Relaxed structures: Si/Si0.28125Ge0.71875 on Si(001)

Each layer is strained to the substrate's lattice, and an alloy is one quasirandom cell.

A superlattice of the two layers (Ge33Si63), relaxed in r2SCAN:
96
Lattice="7.682 0 0 0 7.682 0 0 0 33.368" pbc="T T T"
Si 3.837 0.007 0.703
Si 3.837 3.833 0.678
Si 0.004 3.856 0.666
Si 0.004 7.666 0.673
Si 5.768 0.004 2.034
Si 1.918 3.842 2.031
Si 5.764 3.837 2.022
Si 1.914 7.68 2.042
Si 1.917 1.923 3.393
Si 5.765 1.923 3.392
Si 1.92 5.759 3.395
Si 5.762 5.759 3.386
Si 3.841 1.921 4.747
Si 3.843 5.761 4.749
Si 0 1.922 4.753
Si 7.68 5.76 4.75
Si -0.001 0 6.109
Si 3.842 0.001 6.107
Si -0.001 3.842 6.111
Si 3.842 3.841 6.108
Si 1.921 0 7.467
Si 5.761 0 7.468
Si 1.921 3.842 7.467
Si 5.761 3.841 7.468
Si 1.921 1.921 8.826
Si 5.762 1.921 8.826
Si 1.921 5.761 8.826
Si 5.761 5.761 8.826
Si -0.001 1.921 10.185
Si 3.842 1.923 10.185
Si 0 5.762 10.184
Si 3.841 5.76 10.183
Si -0.001 0 11.542
Si 3.842 0 11.537
Si 0 3.842 11.544
Si 3.842 3.842 11.547
Si 1.924 0.002 12.894
Si 5.758 0 12.898
Si 1.919 3.84 12.905
Si 5.764 3.842 12.908
Si 1.923 1.915 14.26
Si 5.759 1.915 14.261
Si 1.921 5.769 14.254
Si 5.761 5.768 14.264
Si 0 1.89 15.606
Si 3.841 1.934 15.618
Si 3.835 5.748 15.616
Si 0.006 5.795 15.613
Si 0.005 0.004 17.009
Ge 0.003 3.837 16.966
Si 3.837 3.843 16.975
Ge 3.837 7.68 17.021
Si 1.891 0.021 18.406
Ge 1.943 3.819 18.407
Ge 5.739 3.846 18.392
Si 5.792 7.678 18.384
Si 1.919 1.894 19.801
Ge 5.762 1.888 19.807
Ge 1.893 5.789 19.822
Ge 5.791 5.795 19.829
Ge 0.03 1.911 21.236
Ge 3.81 1.903 21.235
Si 0.005 5.771 21.252
Ge 3.838 5.776 21.25
Ge 3.838 3.841 22.683
Ge 0.004 3.87 22.657
Ge 0.031 7.653 22.694
Ge 3.809 7.679 22.716
Ge 1.912 3.854 24.133
Ge 5.771 3.851 24.128
Si 1.919 7.668 24.131
Ge 5.762 7.672 24.127
Ge 1.916 1.888 25.534
Ge 5.766 1.916 25.56
Ge 1.92 5.794 25.587
Ge 5.761 5.767 25.613
Ge 0.006 1.879 27.004
Ge 3.834 1.934 27.002
Si 0.01 5.798 27.005
Si 3.83 5.751 27.005
Ge 0.011 3.864 28.375
Si 3.828 3.869 28.381
Si 0.005 7.656 28.43
Ge 3.837 7.654 28.436
Si 1.893 0.01 29.825
Ge 1.943 3.829 29.823
Ge 5.738 3.856 29.788
Si 5.79 7.667 29.801
Si 1.92 1.895 31.207
Ge 5.761 1.896 31.201
Ge 5.79 5.786 31.246
Ge 1.893 5.788 31.251
Ge 0.026 1.918 32.639
Ge 3.815 1.906 32.641
Si 0 5.763 32.678
Ge 3.842 5.773 32.678
